Relaxed surfaces of AgHF2 (I4/mcm)

Miller indices refer to the conventional cell with roughly a = 5.5 Å, c = 6.4 Å. A slab's termination, or an adsorbate's site, needn't be the most stable one. Unless it was free, the lattice is the bulk crystal's, which may come from another functional.

A (001) slab (8 Ag, 16 F and 8 H atoms), relaxed in r2SCAN:
32
Lattice="5.514 0 0 0 5.514 0 0 0 25.9967" pbc="T T F"
H 2.757 0 7.561
F 1.952 0.805 7.582
F 3.562 4.709 7.582
Ag 0 0 8.619
Ag 2.757 2.757 8.619
F 0.803 1.954 10.041
F 4.711 3.56 10.041
H 0 2.757 10.059
H 2.757 0 10.159
F 3.563 0.806 10.165
F 1.951 4.708 10.165
Ag 0 0 11.547
Ag 2.757 2.757 11.547
H 2.757 0 13.003
F 1.952 0.805 13.006
F 4.709 1.952 12.99
H 0 2.757 12.994
F 0.805 3.562 12.99
F 3.562 4.709 13.006
Ag 0 0 14.45
Ag 2.757 2.757 14.45
F 0.806 1.951 15.832
H 0 2.757 15.837
F 4.708 3.563 15.832
H 2.757 0 15.938
F 3.56 0.803 15.956
F 1.954 4.711 15.956
Ag 0 0 17.378
Ag 2.757 2.757 17.378
F 4.709 1.952 18.415
H 0 2.757 18.436
F 0.805 3.562 18.415

A (001) slab (8 Ag, 16 F and 8 H atoms), relaxed in r2SCAN with the first 16 atoms held:
32
Lattice="5.514 0 0 0 5.514 0 0 0 24.5471" pbc="T T F"
H 2.757 0 10.099
F 3.562 0.805 10.099
F 0.805 1.952 10.099
H 0 2.757 10.099
F 4.709 3.562 10.099
F 1.952 4.709 10.099
Ag 0 0 11.549
Ag 2.757 2.757 11.549
H 2.757 0 12.998
F 1.952 0.805 12.998
F 4.709 1.952 12.998
H 0 2.757 12.998
F 0.805 3.562 12.998
F 3.562 4.709 12.998
Ag 0 0 14.448
Ag 2.757 2.757 14.448
H 2.757 0 7.548
H 0 2.757 7.548
F 1.958 0.799 7.582
F 4.715 1.958 7.582
F 0.799 3.556 7.582
F 3.556 4.715 7.582
Ag 0 0 8.384
Ag 2.757 2.757 8.384
H 2.757 0 16.04
H 0 2.757 16.04
F 3.562 0.805 16.063
F 0.805 1.952 16.063
F 4.709 3.562 16.063
F 1.952 4.709 16.063
Ag 0 0 17.344
Ag 2.757 2.757 17.344

A (112) slab (10 Ag, 20 F and 10 H atoms), relaxed in r2SCAN:
40
Lattice="4.8587 0 0 0 7.7979 0 0 0 25.0644" pbc="T T F"
F 3.614 5.848 7.305
H 4.559 5.848 7.813
F 4.7 0.809 7.898
H 4.707 1.949 7.9
F 4.7 3.09 7.898
Ag 2.323 3.938 7.946
Ag 2.323 7.759 7.946
F 0.757 5.848 8.434
F 2.115 1.949 9.395
H 3.017 1.949 10.127
Ag 0.513 3.927 10.168
Ag 0.513 7.77 10.168
F 2.919 4.712 10.312
H 2.919 5.848 10.316
F 2.919 6.985 10.312
F 3.887 1.949 10.828
F 0.343 5.848 11.821
Ag 3.663 0.026 12.532
F 1.233 0.811 12.532
H 1.233 1.949 12.532
F 1.233 3.088 12.532
Ag 3.663 3.873 12.532
H 1.233 5.848 12.532
F 2.123 5.848 13.244
F 3.439 1.949 14.237
H 4.407 5.848 14.748
F 4.407 4.712 14.752
F 4.407 6.985 14.752
H 4.309 1.949 14.938
Ag 1.954 3.927 14.896
Ag 1.954 7.77 14.896
F 0.352 1.949 15.67
F 1.71 5.848 16.631
Ag 0.144 3.938 17.119
Ag 0.144 7.759 17.119
F 2.626 0.809 17.167
H 2.619 1.949 17.164
F 2.626 3.09 17.167
H 2.766 5.848 17.252
F 3.711 5.848 17.759

A (213) slab (28 Ag, 56 F and 28 H atoms), relaxed in r2SCAN:
112
Lattice="9.7175 0 0 -1.7299 11.926 0 0 0 25.0484" pbc="T T F"
F 3.051 1.028 7.092
F 5.134 11.068 7.069
H 2.313 0.389 7.247
H 4.985 10.034 7.575
F -0.484 11.509 7.636
Ag 8.781 0.419 7.67
Ag 5.264 0.604 7.863
H -0.334 10.197 7.892
F 7.147 2.075 8.125
F 3.588 6.307 8.146
F 4.839 9.038 8.057
F -0.264 9.212 8.097
F 8.44 6.24 8.188
Ag 7.125 8.211 8.402
Ag 2.42 8.328 8.455
H 4.562 6.347 8.65
H -0.356 6.396 8.677
Ag 7.163 4.279 8.947
Ag 2.238 4.598 9.102
F -0.014 3.692 9.161
F 5.595 6.408 9.238
F 4.505 3.716 9.276
F 0.719 6.608 9.283
F 2.189 10.584 9.298
H -0.021 2.662 9.434
H 4.471 2.712 9.585
F 6.892 10.496 9.597
F -0.031 1.47 9.728
Ag 2.256 0.585 9.863
F 4.428 1.512 9.912
Ag 7.206 0.673 10.019
H 3.031 10.695 10.052
H 7.808 10.624 10.226
Ag 0.515 8.734 10.581
Ag 5.37 8.685 10.589
F 7.805 7.964 10.825
F 3.903 10.817 10.788
F 2.93 8.039 10.887
F -0.957 10.766 10.877
H 7.818 6.796 11.012
F 6.879 2.926 11.132
F 2.039 2.969 11.107
H 2.93 6.866 11.122
F 7.83 5.713 11.19
Ag 5.393 4.977 11.298
F 2.926 5.799 11.319
Ag 0.511 4.997 11.353
H 2.93 3.09 11.779
H 7.799 3.07 11.771
Ag 0.54 1.157 12.144
Ag 5.346 1.107 12.159
F 2.943 0.332 12.355
F 7.808 0.366 12.379
F 8.741 3.202 12.413
F 3.848 3.219 12.471
H 6.102 11.135 12.54
H 1.224 11.163 12.509
F 0.314 7.169 12.636
F 5.207 7.152 12.578
F 1.247 10.005 12.67
F 6.113 10.039 12.694
Ag -1.202 9.214 12.905
Ag 3.709 9.264 12.889
H 1.256 7.301 13.277
H 6.125 7.281 13.269
F 6.129 4.573 13.729
Ag 3.662 5.394 13.75
Ag 8.545 5.375 13.695
H 6.125 3.505 13.927
F 1.225 4.659 13.859
F 2.177 7.445 13.917
F 7.016 7.402 13.941
H 1.237 3.575 14.036
F 6.125 2.332 14.162
F 1.251 2.408 14.223
F -1.435 11.531 14.171
F 3.422 11.481 14.261
Ag 8.54 1.637 14.467
Ag 3.685 1.686 14.46
H -0.483 11.673 14.822
Ag 1.849 9.698 15.03
H 4.294 11.602 14.997
F 4.627 8.859 15.136
Ag 6.799 9.786 15.186
F -0.631 8.901 15.321
H 4.585 7.659 15.463
F 0.433 11.801 15.451
H -0.642 7.709 15.614
F 8.336 3.763 15.766
F 3.46 3.963 15.81
F 4.55 6.655 15.772
F 5.136 11.713 15.751
Ag 6.817 5.773 15.946
F -0.648 6.679 15.887
Ag 1.892 6.092 16.101
H -0.306 3.975 16.372
H 4.494 4.024 16.399
Ag 6.636 2.043 16.594
Ag 1.931 2.161 16.646
F 0.616 4.132 16.86
F 5.467 4.064 16.902
F 1.908 8.296 16.924
F 9.319 1.159 16.952
F 4.217 1.333 16.991
H 9.39 0.175 17.156
Ag 3.791 9.767 17.186
Ag 0.274 9.952 17.378
F 7.809 10.788 17.413
H 4.07 0.337 17.473
H 6.743 9.983 17.802
F 6.004 9.343 17.957
F 2.192 11.229 17.979
